Relaxed point defects in CdMg4Te5 (I-4)

Each is one defect in a periodic cell, named by the atoms that it adds and removes. Nearby atoms may have rearranged, and its site needn't be the most stable one. Unless it was free, the lattice is the bulk crystal's, which may come from another functional.

One Te vacancy (Cd5Mg20Te24, charge +2), relaxed in r2SCAN:
49
Lattice="0 10.249 0 -10.249 0 0 -5.1245 5.1245 16.2072" pbc="T T T"
Mg -2.058 4.12 0.014
Mg -8.204 6.146 0.014
Te -4.079 3.063 1.624
Te -10.25 5.135 1.598
Te -6.163 7.207 1.565
Te -2.091 9.206 1.661
Mg -3.079 1.03 3.233
Cd -5.094 5.17 3.244
Mg -1.034 7.16 3.229
Mg -9.479 3.581 3.69
Mg -6.92 8.708 3.694
Te -11.33 2.028 4.894
Te -7.136 4.112 4.926
Te -3.03 6.166 4.893
Te -9.271 8.14 4.896
Te -5.079 10.277 4.899
Mg -2.091 4.088 6.54
Mg -4.049 8.208 6.529
Mg -6.162 12.281 6.545
Mg -8.205 6.14 6.582
Cd -10.227 10.249 6.589
Te -4.103 3.031 8.1
Te -10.265 5.099 8.103
Te -6.146 7.22 8.073
Te -12.312 9.21 8.159
Te -8.162 11.291 8.163
Mg -9.22 3.09 9.73
Cd -5.134 5.123 9.703
Mg -11.26 7.157 9.707
Mg -7.164 9.212 9.735
Mg -3.082 11.27 9.736
Te -13.296 6.16 11.328
Te -9.225 8.184 11.31
Te -5.119 10.223 11.325
Te -11.292 12.347 11.3
Te -7.176 4.063 11.361
Mg -12.292 4.13 12.894
Mg -8.2 6.14 12.863
Mg -4.087 8.18 12.883
Cd -10.24 10.299 12.905
Mg -6.143 12.24 12.906
Te -10.214 5.073 14.535
Te -6.196 7.262 14.51
Te -14.293 13.249 14.511
Te -12.363 9.257 14.562
Te -8.163 11.284 14.603
Mg -10.766 7.431 15.74
Cd -5.63 15.119 15.742
Mg -9.208 13.308 16.194

One Te vacancy (Cd5Mg20Te24, charge -2), relaxed in r2SCAN:
49
Lattice="0 10.249 0 -10.249 0 0 -5.1245 5.1245 16.2072" pbc="T T T"
Mg -4.085 8.291 0.013
Mg -6.672 2.141 0.455
Cd -9.223 9.812 1.092
Te -4.107 2.999 1.542
Te -10.272 5.157 1.58
Te -6.1 7.103 1.567
Te -1.985 9.261 1.581
Mg -8.753 2.892 2.555
Mg -7.365 9.127 3.041
Mg -3.042 1.007 3.183
Cd -5.076 5.034 3.226
Mg -1.034 7.21 3.18
Te -11.109 2.108 4.601
Te -5.242 10.239 4.703
Te -7.241 4.052 4.814
Te -3.034 6.165 4.879
Te -9.239 8.123 4.908
Mg -12.221 4.025 6.342
Mg -6.177 2.036 6.397
Mg -4.171 8.232 6.381
Cd -10.288 10.325 6.386
Mg -8.21 6.075 6.466
Te -4.08 3.051 7.999
Te -10.285 5.105 8.09
Te -6.182 7.205 8.063
Te -12.375 9.25 8.064
Te -8.191 11.307 8.117
Mg -9.226 3.104 9.742
Cd -5.128 5.119 9.729
Mg -11.307 7.195 9.684
Mg -7.203 9.231 9.732
Mg -3.105 11.304 9.716
Te -9.239 8.161 11.327
Te -5.158 10.288 11.332
Te -11.314 12.374 11.319
Te -7.248 4.158 11.412
Te -13.311 6.198 11.359
Mg -12.301 4.143 13.046
Mg -4.215 8.212 13.02
Cd -10.303 10.258 12.988
Mg -6.135 12.358 13.003
Mg -8.237 6.225 13.175
Te -12.371 9.205 14.591
Te -8.2 11.329 14.594
Te -14.363 13.403 14.591
Te -6.104 7.111 14.682
Te -10.406 5.275 14.771
Mg -13.362 11.318 16.144
Mg -7.162 9.194 16.152

One Te vacancy (Cd5Mg20Te24, charge +1, atomic moments summing to 0.4 μB), relaxed in r2SCAN:
49
Lattice="0 10.249 0 -10.249 0 0 -5.1245 5.1245 16.2072" pbc="T T T"
Mg -2.052 4.129 0.009
Mg -8.165 6.155 0.012
Te -6.087 7.238 1.524
Te -4.077 3.06 1.639
Te -10.244 5.169 1.609
Te -2.006 9.257 1.752
Cd -5.095 5.192 3.215
Mg -1.054 7.184 3.246
Mg -3.089 11.259 3.248
Mg -9.496 3.594 3.681
Mg -6.908 8.68 3.662
Te -11.332 2.036 4.91
Te -7.139 4.118 4.919
Te -3.038 6.15 4.913
Te -9.248 8.126 4.908
Te -5.105 10.274 4.912
Mg -4.045 8.209 6.527
Mg -6.17 12.287 6.546
Mg -2.089 4.084 6.553
Mg -8.191 6.138 6.599
Cd -10.217 10.243 6.578
Te -4.105 3.026 8.102
Te -10.261 5.099 8.112
Te -6.134 7.225 8.09
Te -12.305 9.208 8.161
Te -8.159 11.283 8.167
Mg -9.204 3.09 9.736
Cd -5.122 5.123 9.723
Mg -11.257 7.154 9.731
Mg -13.329 11.269 9.748
Mg -7.158 9.214 9.766
Te -7.169 4.072 11.35
Te -13.294 6.165 11.347
Te -9.21 8.154 11.321
Te -5.123 10.264 11.333
Te -11.275 12.343 11.288
Mg -12.297 4.107 12.916
Mg -4.113 8.204 12.894
Cd -10.237 10.28 12.908
Mg -8.124 6.145 12.952
Mg -6.103 12.3 12.995
Te -10.228 5.095 14.53
Te -6.152 7.329 14.543
Te -14.218 13.243 14.548
Te -12.354 9.246 14.563
Te -8.178 11.267 14.601
Cd -6.261 14.802 15.222
Mg -10.777 7.423 15.755
Mg -9.039 13.404 16.178

One Te vacancy (Cd5Mg20Te24, charge -1, atomic moments summing to 0.3 μB), relaxed in r2SCAN:
49
Lattice="0 10.249 0 -10.249 0 0 -5.1245 5.1245 16.2072" pbc="T T T"
Mg -4.034 8.283 0.021
Mg -6.536 2.091 0.269
Cd -9.286 10.237 0.924
Te -6.13 7.175 1.548
Te -4.158 3.002 1.556
Te -10.267 5.107 1.565
Te -1.917 9.256 1.589
Mg -8.987 2.883 2.76
Mg -7.373 9.206 3.011
Cd -5.12 5.087 3.213
Mg -1.052 7.159 3.185
Mg -3.064 11.226 3.172
Te -11.154 2.082 4.631
Te -5.25 10.233 4.691
Te -7.255 4.013 4.772
Te -9.231 8.136 4.827
Te -3.06 6.15 4.87
Mg -12.233 4.042 6.377
Mg -8.211 6.081 6.424
Mg -4.172 8.229 6.387
Cd -10.267 10.283 6.405
Mg -6.168 12.271 6.404
Te -4.082 3.039 8.005
Te -6.194 7.197 8.048
Te -10.262 5.111 8.083
Te -12.37 9.237 8.065
Te -8.187 11.297 8.116
Mg -9.226 3.095 9.75
Cd -5.13 5.118 9.717
Mg -11.293 7.187 9.697
Mg -7.193 9.228 9.741
Mg -3.108 11.285 9.728
Te -11.314 12.352 11.339
Te -7.227 4.141 11.418
Te -13.312 6.186 11.361
Te -9.215 8.144 11.355
Te -5.159 10.288 11.372
Mg -12.311 4.129 13.043
Mg -4.219 8.186 13.016
Cd -10.274 10.246 12.986
Mg -6.112 12.377 13.045
Mg -8.181 6.199 13.167
Te -12.379 9.201 14.596
Te -8.184 11.31 14.613
Te -10.361 5.237 14.744
Te -14.346 13.445 14.678
Te -6.051 7.056 14.755
Mg -7.184 9.162 16.147
Mg -13.357 11.309 16.146

One Mg vacancy (Cd5Mg19Te25, charge -2), relaxed in r2SCAN:
49
Lattice="0 10.249 0 -10.249 0 0 -5.1245 5.1245 16.2072" pbc="T T T"
Cd -10.18 0.052 0.1
Mg -2.1 4.052 0.075
Te -4.181 2.979 1.502
Te -8.057 1.103 1.554
Te -10.239 5.122 1.608
Te -6.168 7.2 1.585
Te -2.094 9.205 1.636
Cd -5.062 5.044 3.113
Mg -7.208 9.297 3.136
Mg -3.109 1.096 3.159
Mg -9.19 3.004 3.151
Mg -1.023 7.166 3.196
Te -11.288 2.084 4.818
Te -9.197 8.171 4.817
Te -5.129 10.25 4.836
Te -7.196 4.093 4.855
Te -3.049 6.167 4.873
Mg -6.151 2.05 6.433
Mg -4.107 8.217 6.448
Cd -10.255 10.248 6.45
Mg -12.285 4.108 6.462
Mg -8.197 6.137 6.455
Te -4.085 3.049 8.069
Te -10.243 5.128 8.106
Te -6.165 7.203 8.078
Te -12.329 9.205 8.133
Te -8.165 11.286 8.122
Mg -13.329 11.281 9.748
Mg -9.224 13.322 9.741
Cd -5.109 5.13 9.763
Mg -11.265 7.169 9.764
Mg -7.181 9.216 9.759
Te -11.29 12.33 11.328
Te -7.204 4.086 11.383
Te -13.292 6.174 11.399
Te -9.208 8.172 11.353
Te -5.124 10.247 11.352
Mg -6.145 12.29 13.006
Mg -8.271 6.106 13.07
Mg -14.294 8.256 13.066
Cd -10.358 10.22 13.071
Mg -12.214 14.373 13.055
Te -6.164 7.199 14.571
Te -8.17 11.266 14.619
Te -14.335 13.311 14.574
Te -10.288 5.195 14.656
Te -12.287 9.102 14.707
Mg -13.291 11.215 16.133
Mg -9.265 13.378 16.125

One Mg vacancy (Cd5Mg19Te25, charge -1, atomic moments summing to 0.6 μB), relaxed in r2SCAN:
49
Lattice="0 10.249 0 -10.249 0 0 -5.1245 5.1245 16.2072" pbc="T T T"
Mg -2.072 4.077 0.033
Cd -10.193 0.033 0.088
Te -8.056 1.107 1.512
Te -4.155 2.999 1.479
Te -10.252 5.119 1.614
Te -6.168 7.203 1.592
Te -2.086 9.204 1.638
Mg -9.189 3.017 3.148
Cd -5.098 5.056 3.134
Mg -7.196 9.3 3.142
Mg -3.116 1.062 3.169
Mg -1.022 7.167 3.208
Te -11.289 2.083 4.794
Te -9.195 8.184 4.807
Te -5.135 10.254 4.837
Te -7.2 4.082 4.855
Te -3.055 6.151 4.857
Mg -4.113 8.208 6.445
Cd -10.259 10.252 6.45
Mg -6.149 2.049 6.452
Mg -12.283 4.1 6.463
Mg -8.198 6.143 6.453
Te -4.082 3.049 8.079
Te -10.241 5.122 8.101
Te -6.166 7.2 8.077
Te -12.333 9.209 8.122
Te -8.171 11.286 8.127
Mg -11.267 7.168 9.74
Mg -13.328 11.28 9.75
Mg -9.229 13.321 9.745
Cd -5.121 5.128 9.757
Mg -7.169 9.218 9.754
Te -9.21 8.172 11.343
Te -7.212 4.089 11.394
Te -13.288 6.166 11.391
Te -5.109 10.234 11.371
Te -11.293 12.329 11.365
Mg -6.145 12.29 12.992
Mg -12.255 4.135 13.062
Mg -8.25 6.136 13.053
Mg -14.307 8.211 13.051
Cd -10.31 10.213 13.055
Te -6.16 7.191 14.577
Te -8.173 11.29 14.618
Te -14.338 13.294 14.583
Te -10.275 5.198 14.674
Te -12.289 9.124 14.716
Mg -13.31 11.234 16.184
Mg -9.252 13.367 16.168

One Cd vacancy (Cd4Mg20Te25, charge -2), relaxed in r2SCAN:
49
Lattice="0 10.249 0 -10.249 0 0 -5.1245 5.1245 16.2072" pbc="T T T"
Mg -6.202 1.989 0.076
Mg -4.041 8.25 0.076
Te -1.97 9.26 1.549
Te -8.269 0.98 1.553
Te -4.064 3.04 1.582
Te -10.247 5.12 1.61
Te -6.181 7.202 1.581
Mg -9.17 3.01 3.129
Mg -1.072 7.232 3.128
Cd -5.123 5.121 3.185
Mg -7.193 9.311 3.159
Mg -3.046 11.178 3.156
Te -11.282 2.082 4.805
Te -9.208 8.161 4.803
Te -7.207 4.085 4.873
Te -3.039 6.16 4.872
Te -5.12 10.246 4.853
Cd -10.247 10.245 6.426
Mg -6.14 2.045 6.453
Mg -12.285 4.087 6.455
Mg -8.212 6.155 6.456
Mg -4.106 8.197 6.455
Te -4.079 3.045 8.082
Te -10.248 5.121 8.101
Te -6.169 7.195 8.082
Te -12.323 9.203 8.12
Te -8.172 11.292 8.119
Mg -9.215 3.084 9.747
Mg -11.284 7.158 9.746
Mg -7.173 9.227 9.747
Mg -13.325 11.263 9.75
Cd -5.126 5.119 9.778
Te -9.211 8.16 11.328
Te -5.123 10.241 11.35
Te -11.285 12.326 11.332
Te -7.21 4.08 11.401
Te -13.288 6.155 11.398
Mg -4.189 8.169 13.046
Cd -10.249 10.241 13.02
Mg -6.058 12.312 13.043
Mg -8.139 6.195 13.074
Mg -12.36 14.29 13.075
Te -10.249 5.119 14.592
Te -12.33 9.183 14.623
Te -8.167 11.303 14.623
Te -14.39 13.388 14.648
Te -6.11 7.096 14.65
Mg -7.119 9.164 16.128
Mg -13.377 11.324 16.127

One Cd vacancy (Cd4Mg20Te25, charge -1, atomic moments summing to 0.6 μB), relaxed in r2SCAN:
49
Lattice="0 10.249 0 -10.249 0 0 -5.1245 5.1245 16.2072" pbc="T T T"
Mg -6.199 2.017 0.035
Mg -4.036 8.229 0.048
Te -8.274 0.993 1.544
Te -1.953 9.25 1.54
Te -4.085 3.033 1.585
Te -10.251 5.12 1.618
Te -6.16 7.207 1.583
Mg -9.2 3.024 3.156
Cd -5.125 5.12 3.209
Mg -1.056 7.22 3.156
Mg -7.204 9.28 3.174
Mg -3.033 11.204 3.166
Te -11.282 2.075 4.815
Te -9.21 8.161 4.811
Te -5.119 10.247 4.824
Te -7.208 4.069 4.865
Te -3.039 6.165 4.867
Cd -10.245 10.242 6.447
Mg -12.286 4.093 6.461
Mg -8.21 6.144 6.459
Mg -4.109 8.202 6.454
Mg -6.137 12.286 6.455
Te -4.079 3.04 8.078
Te -10.247 5.119 8.101
Te -6.169 7.197 8.078
Te -12.324 9.201 8.124
Te -8.17 11.29 8.124
Mg -11.27 7.158 9.739
Mg -7.168 9.23 9.744
Mg -13.328 11.261 9.746
Mg -9.229 13.328 9.742
Cd -5.126 5.118 9.752
Te -9.195 8.156 11.343
Te -11.301 12.332 11.348
Te -7.207 4.076 11.387
Te -13.29 6.16 11.383
Te -5.123 10.245 11.367
Mg -4.145 8.176 13.019
Cd -10.251 10.24 12.997
Mg -6.104 12.311 13.024
Mg -8.148 6.156 13.053
Mg -12.346 14.334 13.053
Te -10.248 5.119 14.601
Te -6.093 7.104 14.641
Te -12.34 9.222 14.623
Te -8.167 11.272 14.62
Te -14.401 13.39 14.645
Mg -7.131 9.164 16.175
Mg -13.369 11.325 16.183

One interstitial Te atom (Cd5Mg20Te26, charge -2), loosely relaxed in r2SCAN:
51
Lattice="0 10.249 0 -10.249 0 0 -5.1245 5.1245 16.2072" pbc="T T T"
Cd -0.106 0.012 -0.001
Mg -4.082 8.2 0.046
Mg -2.068 4.102 0.066
Te -8.17 1.031 1.454
Te -10.223 5.205 1.548
Te -6.185 7.093 1.501
Te -4.044 3.004 1.69
Te -2.118 9.237 1.729
Mg -8.881 3.227 3.038
Mg -7.536 9.036 3.001
Cd -5.035 5.175 3.301
Mg -1.116 7.107 3.28
Mg -3.102 11.254 3.578
Te -10.884 2.263 4.509
Te -5.563 10.002 4.481
Te -7.041 4.078 4.934
Te -9.36 8.111 4.872
Te -3.04 6.153 5.018
Mg -2.154 3.807 6.497
Mg -8.188 6.128 6.493
Mg -3.997 8.487 6.458
Cd -10.412 10.324 6.492
Te -3.143 11.268 6.484
Mg -5.87 12.167 6.457
Te -6.182 7.4 8.019
Te -8.133 11.306 8.034
Te -10.231 4.95 8.052
Te -4.313 3.494 8.444
Te -12.094 8.799 8.446
Mg -3.076 11.27 9.391
Mg -7.203 9.312 9.704
Mg -9.17 13.259 9.692
Cd -5.288 5.528 9.934
Mg -11.118 6.81 9.923
Te -11.328 12.297 11.236
Te -5.074 10.291 11.267
Te -9.123 8.146 11.393
Te -7.289 4.124 11.455
Te -13.286 6.175 11.575
Cd -10.25 10.281 12.905
Mg -6.149 12.281 12.901
Mg -14.339 8.299 12.969
Mg -12.305 14.264 12.976
Mg -8.208 6.156 13.064
Te -14.385 13.298 14.549
Te -10.254 5.072 14.601
Te -6.166 7.264 14.573
Te -12.271 9.198 14.602
Te -8.162 11.288 14.609
Mg -13.334 11.262 16.111
Mg -11.177 7.156 16.204

One interstitial Te atom (Cd5Mg20Te26, charge -1, atomic moments summing to 0.6 μB), loosely relaxed in r2SCAN:
51
Lattice="0 10.249 0 -10.249 0 0 -5.1245 5.1245 16.2072" pbc="T T T"
Mg -2.067 4.057 0.051
Te -6.14 7.035 1.446
Te -8.191 0.985 1.508
Te -10.259 5.138 1.579
Te -4.05 2.954 1.663
Te -2.109 9.22 1.705
Mg -7.422 8.969 2.926
Mg -9.117 3.085 3.08
Cd -5.051 5.098 3.242
Mg -1.121 7.097 3.255
Mg -3.124 11.257 3.509
Te -5.38 9.858 4.467
Te -11.051 2.062 4.719
Te -7.178 4.068 4.799
Te -9.266 8.076 4.785
Te -3.064 6.108 4.976
Mg -6.453 11.956 6.071
Mg -8.088 6.144 6.432
Mg -12.301 3.947 6.525
Mg -4.044 8.369 6.453
Cd -10.268 10.183 6.455
Te -3.881 11.947 6.803
Te -10.066 5.079 8.003
Te -6.134 7.329 8.03
Te -8.201 11.263 8.1
Te -12.191 9.012 8.195
Te -3.357 3.824 9.059
Mg -3.046 11.292 9.549
Mg -11.21 6.951 9.74
Mg -7.17 9.256 9.722
Mg -9.232 13.305 9.695
Cd -5.293 5.513 9.989
Te -9.164 8.12 11.311
Te -5.086 10.3 11.276
Te -7.268 4.096 11.404
Te -11.202 12.202 11.361
Te -13.252 6.373 11.599
Mg -6.125 12.298 12.909
Mg -12.293 14.316 12.873
Mg -8.231 6.145 13.004
Cd -10.138 10.202 12.992
Mg -14.355 8.387 13.072
Te -14.334 13.297 14.516
Te -10.257 5.068 14.572
Te -6.186 7.223 14.557
Te -8.083 11.271 14.636
Te -12.242 9.202 14.656
Mg -13.363 11.241 16.128
Mg -11.217 7.114 16.201
Mg -9.186 13.32 16.199
Cd -5.218 15.337 16.171

Mg in place of one Te atom (Cd5Mg21Te24, charge +4), relaxed in r2SCAN:
50
Lattice="0 10.249 0 -10.249 0 0 -5.1245 5.1245 16.2072" pbc="T T T"
Te -4.077 3.115 1.526
Te -10.186 5.073 1.528
Te -6.125 7.269 1.521
Te -1.937 9.294 1.615
Mg -3.26 1.1 3.142
Cd -5.092 5.185 3.132
Mg -1.08 6.992 3.106
Mg -10.427 10.145 3.514
Mg -9.475 3.711 3.735
Mg -6.792 8.569 3.772
Te -3.045 6.175 4.826
Te -11.346 2.024 4.876
Te -7.091 4.145 4.879
Te -9.289 8.124 4.873
Te -5.07 10.288 4.899
Mg -6.126 2.072 6.51
Mg -3.993 8.233 6.498
Mg -2.158 4.26 6.631
Mg -8.06 6.004 6.714
Cd -10.214 10.255 6.866
Te -6.078 7.276 8.046
Te -4.085 3.036 8.076
Te -10.238 5.115 8.076
Te -12.338 9.191 8.208
Te -8.081 11.348 8.163
Mg -9.188 3.119 9.745
Cd -5.081 5.159 9.687
Mg -11.21 7.16 9.747
Mg -7.121 9.237 9.736
Mg -13.299 11.317 9.757
Te -7.128 4.106 11.311
Te -13.255 6.161 11.313
Te -9.179 8.226 11.284
Te -5.084 10.255 11.288
Te -11.24 12.362 11.277
Mg -8.148 6.179 12.801
Mg -14.27 8.225 12.816
Mg -6.097 12.281 12.839
Mg -12.223 4.141 12.863
Cd -10.179 10.332 12.888
Te -6.155 7.331 14.426
Te -10.142 5.106 14.488
Te -12.32 9.299 14.501
Te -14.224 13.222 14.454
Te -8.087 11.329 14.571
Cd -5.486 4.947 15.511
Mg -10.793 7.436 15.67
Mg -7.155 9.261 16.142
Mg -9.222 13.31 16.072
Mg -13.267 11.271 16.173

Mg in place of one Te atom (Cd5Mg21Te24, charge -2), loosely relaxed in r2SCAN:
50
Lattice="0 10.249 0 -10.249 0 0 -5.1245 5.1245 16.2072" pbc="T T T"
Mg -8.213 6.138 0.021
Mg -2.149 4.059 0.069
Mg -4.023 8.335 0.067
Mg -7 2.062 0.465
Te -4.277 2.942 1.573
Te -10.35 5.248 1.618
Te -6.11 7.191 1.624
Te -1.845 9.401 1.606
Mg -9.38 10.738 2.101
Mg -8.579 3.292 2.769
Mg -3.064 1.052 3.229
Cd -5.056 5.089 3.232
Mg -11.246 7.311 3.235
Mg -7.283 9.208 3.236
Te -11.092 2.103 4.639
Te -5.116 10.208 4.843
Te -2.987 6.176 4.884
Te -7.104 4.146 5.016
Te -9.198 8.054 5.013
Mg -12.21 4.032 6.368
Cd -10.263 10.289 6.398
Mg -4.099 8.184 6.472
Mg -6.103 12.254 6.47
Mg -8.216 6.081 6.642
Te -4.027 3.05 8.059
Te -6.124 7.169 8.136
Te -12.325 9.224 8.115
Te -8.16 11.27 8.108
Te -10.315 5.075 8.168
Mg -7.219 9.18 9.719
Mg -3.081 11.274 9.736
Mg -9.189 13.302 9.722
Cd -5.09 5.081 9.801
Mg -11.336 7.167 9.75
Te -9.26 8.159 11.321
Te -5.17 10.226 11.274
Te -11.244 12.3 11.286
Te -7.245 4.106 11.415
Te -13.308 6.161 11.467
Mg -6.229 12.225 12.929
Mg -4.21 8.251 13.039
Cd -10.291 10.243 13.035
Mg -12.207 14.285 13.01
Mg -8.33 6.161 13.09
Te -14.302 13.074 14.349
Te -6.274 7.231 14.57
Te -12.368 9.196 14.618
Te -8.215 11.321 14.672
Te -10.372 5.211 14.757
Cd -14.107 5.487 15.527

Mg in place of one Te atom (Cd5Mg21Te24, charge -4), loosely relaxed in r2SCAN:
50
Lattice="0 10.249 0 -10.249 0 0 -5.1245 5.1245 16.2072" pbc="T T T"
Mg -2.134 4.095 0.066
Mg -4.096 8.266 0.074
Mg -6.926 1.618 0.78
Te -4.151 2.908 1.582
Te -10.35 5.265 1.61
Te -6.082 7.012 1.62
Te -1.967 9.317 1.611
Mg -9.382 10.635 2.321
Mg -8.753 3.142 2.708
Mg -6.723 9.577 2.672
Mg -11.263 7.307 3.239
Mg -2.977 1.054 3.259
Cd -5.023 4.962 3.257
Te -9.072 8.274 4.731
Te -11.137 2.171 4.767
Te -2.985 6.171 4.924
Te -5.001 10.249 4.922
Te -7.174 4.136 4.97
Mg -6.133 2.035 6.439
Mg -8.243 6.228 6.445
Cd -10.228 10.272 6.366
Mg -12.261 4.041 6.466
Mg -4.091 8.181 6.495
Te -4.088 3.07 8.078
Te -10.251 5.149 8.109
Te -6.176 7.195 8.097
Te -12.289 9.212 8.111
Te -8.159 11.283 8.126
Mg -9.224 3.087 9.706
Mg -11.305 7.162 9.745
Mg -7.2 9.197 9.743
Mg -3.069 11.288 9.695
Cd -5.145 5.104 9.813
Te -9.272 8.191 11.305
Te -5.113 10.223 11.285
Te -11.284 12.339 11.26
Te -7.265 4.068 11.426
Te -13.298 6.182 11.441
Mg -8.399 6.123 13.018
Mg -6.183 12.215 12.98
Mg -12.26 14.305 13.022
Mg -14.376 8.249 13.081
Cd -10.447 10.223 13.104
Te -6.362 7.331 14.422
Te -14.32 13.142 14.438
Te -8.235 11.311 14.637
Te -10.361 5.15 14.701
Te -12.344 9.001 14.812
Cd -14.43 5.717 15.795
Mg -13.328 11.214 16.2

Mg in place of one Te atom (Cd5Mg21Te24, charge -1, atomic moments summing to 0.2 μB), relaxed in r2SCAN:
50
Lattice="0 10.249 0 -10.249 0 0 -5.1245 5.1245 16.2072" pbc="T T T"
Mg -6.675 1.868 0.085
Mg -2.155 4.062 0.093
Mg -8.201 6.215 0.088
Mg -3.913 8.314 0.094
Te -4.314 2.892 1.557
Te -6.05 7.22 1.63
Te -1.739 9.386 1.631
Te -10.298 5.146 1.654
Mg -9.23 10.62 1.765
Mg -9.099 3.015 3.126
Cd -5.105 5.058 3.217
Mg -3.057 11.258 3.232
Mg -11.249 7.235 3.253
Mg -7.197 9.2 3.29
Te -11.271 2.111 4.835
Te -7.198 4.083 4.914
Te -3.038 6.158 4.871
Te -5.106 10.235 4.877
Te -9.198 8.096 4.967
Mg -12.286 4.107 6.488
Mg -4.115 8.173 6.48
Cd -10.28 10.255 6.466
Mg -6.125 12.291 6.478
Mg -8.214 6.074 6.583
Te -4.088 3.089 8.106
Te -6.153 7.168 8.129
Te -12.351 9.197 8.141
Te -8.172 11.285 8.108
Te -10.296 5.117 8.184
Mg -7.221 9.202 9.717
Mg -3.084 11.289 9.715
Mg -9.201 13.312 9.726
Cd -5.104 5.131 9.84
Mg -11.335 7.174 9.792
Te -9.262 8.195 11.342
Te -5.168 10.272 11.267
Te -11.254 12.286 11.296
Te -7.235 4.09 11.415
Te -13.308 6.174 11.533
Mg -8.28 6.163 13.004
Mg -4.184 8.346 13.019
Mg -6.182 12.252 12.961
Mg -12.215 14.24 13.026
Cd -10.262 10.266 13.062
Te -6.286 7.307 14.516
Te -14.326 13.165 14.466
Te -10.248 5.115 14.678
Te -12.365 9.272 14.671
Te -8.172 11.315 14.689
Cd -14.097 5.779 15.19

Mg in place of one Te atom (Cd5Mg21Te24, charge -3, atomic moments summing to 0.3 μB), relaxed in r2SCAN:
50
Lattice="0 10.249 0 -10.249 0 0 -5.1245 5.1245 16.2072" pbc="T T T"
Mg -8.196 6.111 0.01
Mg -2.129 4.075 0.067
Mg -4.056 8.28 0.062
Mg -6.958 1.794 0.749
Te -4.189 2.927 1.589
Te -10.344 5.263 1.61
Te -6.095 7.12 1.625
Te -1.915 9.342 1.605
Mg -9.462 10.714 2.064
Mg -8.716 3.201 2.766
Mg -7.095 9.425 2.964
Mg -3.009 1.046 3.248
Cd -5.041 5.034 3.242
Mg -11.233 7.312 3.243
Te -11.098 2.133 4.703
Te -2.976 6.175 4.901
Te -9.083 8.158 4.861
Te -5.064 10.233 4.871
Te -7.142 4.133 4.985
Mg -12.223 4.037 6.412
Cd -10.214 10.268 6.378
Mg -4.092 8.188 6.478
Mg -6.111 12.274 6.459
Mg -8.217 6.149 6.552
Te -4.049 3.071 8.068
Te -10.278 5.11 8.143
Te -6.142 7.186 8.125
Te -12.297 9.225 8.101
Te -8.149 11.276 8.127
Mg -11.333 7.165 9.744
Mg -7.213 9.186 9.748
Mg -13.317 11.285 9.709
Mg -9.209 13.313 9.721
Cd -5.12 5.096 9.809
Te -9.284 8.174 11.319
Te -5.134 10.231 11.279
Te -11.265 12.314 11.291
Te -7.254 4.088 11.423
Te -13.31 6.169 11.464
Mg -6.204 12.218 12.953
Mg -12.243 14.289 13.031
Mg -8.385 6.135 13.055
Mg -4.156 8.27 13.066
Cd -10.39 10.22 13.084
Te -14.32 13.105 14.408
Te -6.335 7.298 14.466
Te -8.228 11.303 14.646
Te -10.37 5.167 14.748
Te -12.34 9.075 14.75
Cd -14.225 5.662 15.542

Cd in place of one Te atom (Cd6Mg20Te24, charge +2), relaxed in r2SCAN:
50
Lattice="0 10.249 0 -10.249 0 0 -5.1245 5.1245 16.2072" pbc="T T T"
Mg -2.036 4.124 0.002
Mg -8.184 6.162 0.002
Te -4.074 3.074 1.615
Te -10.231 5.135 1.594
Te -6.14 7.234 1.552
Te -2.096 9.197 1.672
Cd -9.409 10.671 2.515
Mg -3.13 1.026 3.235
Cd -5.111 5.184 3.23
Mg -1.053 7.115 3.242
Mg -9.338 3.378 3.477
Mg -7.001 8.954 3.481
Te -11.306 2.019 4.845
Te -9.257 8.175 4.85
Te -7.144 4.108 4.897
Te -3.047 6.157 4.894
Te -5.104 10.276 4.899
Mg -12.307 4.113 6.525
Mg -8.175 6.14 6.544
Mg -4.07 8.202 6.513
Mg -6.145 12.305 6.53
Cd -10.233 10.249 6.612
Te -4.071 3.036 8.078
Te -10.238 5.119 8.082
Te -6.15 7.228 8.076
Te -12.323 9.202 8.154
Te -8.149 11.303 8.152
Mg -9.21 3.102 9.722
Cd -5.109 5.129 9.689
Mg -11.24 7.161 9.716
Mg -7.148 9.233 9.744
Mg -13.321 11.275 9.738
Te -7.162 4.077 11.343
Te -13.286 6.171 11.329
Te -9.192 8.173 11.319
Te -5.109 10.257 11.342
Te -11.277 12.349 11.297
Mg -12.289 4.126 12.896
Mg -8.154 6.134 12.895
Mg -4.084 8.197 12.889
Cd -10.225 10.287 12.898
Mg -6.133 12.29 12.932
Te -10.21 5.095 14.524
Te -6.153 7.248 14.547
Te -14.286 13.29 14.544
Te -12.348 9.264 14.559
Te -8.149 11.281 14.592
Mg -10.824 7.408 15.79
Cd -5.327 15.274 15.972
Mg -9.204 13.316 16.138

Cd in place of one Te atom (Cd6Mg20Te24, charge +4), relaxed in r2SCAN:
50
Lattice="0 10.249 0 -10.249 0 0 -5.1245 5.1245 16.2072" pbc="T T T"
Te -4.078 3.121 1.522
Te -10.184 5.058 1.513
Te -6.134 7.253 1.519
Te -2.001 9.265 1.587
Mg -3.248 1.113 3.139
Cd -5.082 5.187 3.141
Mg -1.052 6.995 3.083
Cd -10.494 10.118 3.584
Mg -9.475 3.685 3.719
Mg -6.822 8.624 3.72
Te -3.027 6.195 4.812
Te -11.387 2.093 4.917
Te -7.089 4.137 4.866
Te -9.252 8.057 4.9
Te -5.069 10.292 4.882
Mg -6.113 2.075 6.493
Mg -3.997 8.242 6.479
Mg -2.184 4.348 6.691
Mg -8.009 5.953 6.755
Cd -10.198 10.269 6.863
Te -4.084 3.033 8.082
Te -10.219 5.117 8.097
Te -6.05 7.27 8.06
Te -12.325 9.187 8.186
Te -8.06 11.347 8.156
Cd -5.077 5.143 9.707
Mg -11.196 7.17 9.745
Mg -7.101 9.24 9.734
Mg -9.183 3.101 9.754
Mg -13.283 11.304 9.75
Te -7.13 4.101 11.322
Te -13.246 6.172 11.305
Te -9.163 8.229 11.273
Te -5.07 10.258 11.291
Te -11.244 12.365 11.282
Mg -8.145 6.183 12.802
Mg -14.272 8.221 12.819
Mg -6.078 12.284 12.846
Mg -12.235 4.152 12.861
Cd -10.18 10.322 12.875
Te -6.15 7.321 14.426
Te -10.152 5.121 14.477
Te -12.319 9.301 14.495
Te -14.227 13.246 14.467
Te -8.084 11.318 14.55
Cd -5.51 4.945 15.556
Mg -10.813 7.437 15.685
Mg -9.286 13.276 16.013
Mg -7.156 9.255 16.132
Mg -13.276 11.273 16.162
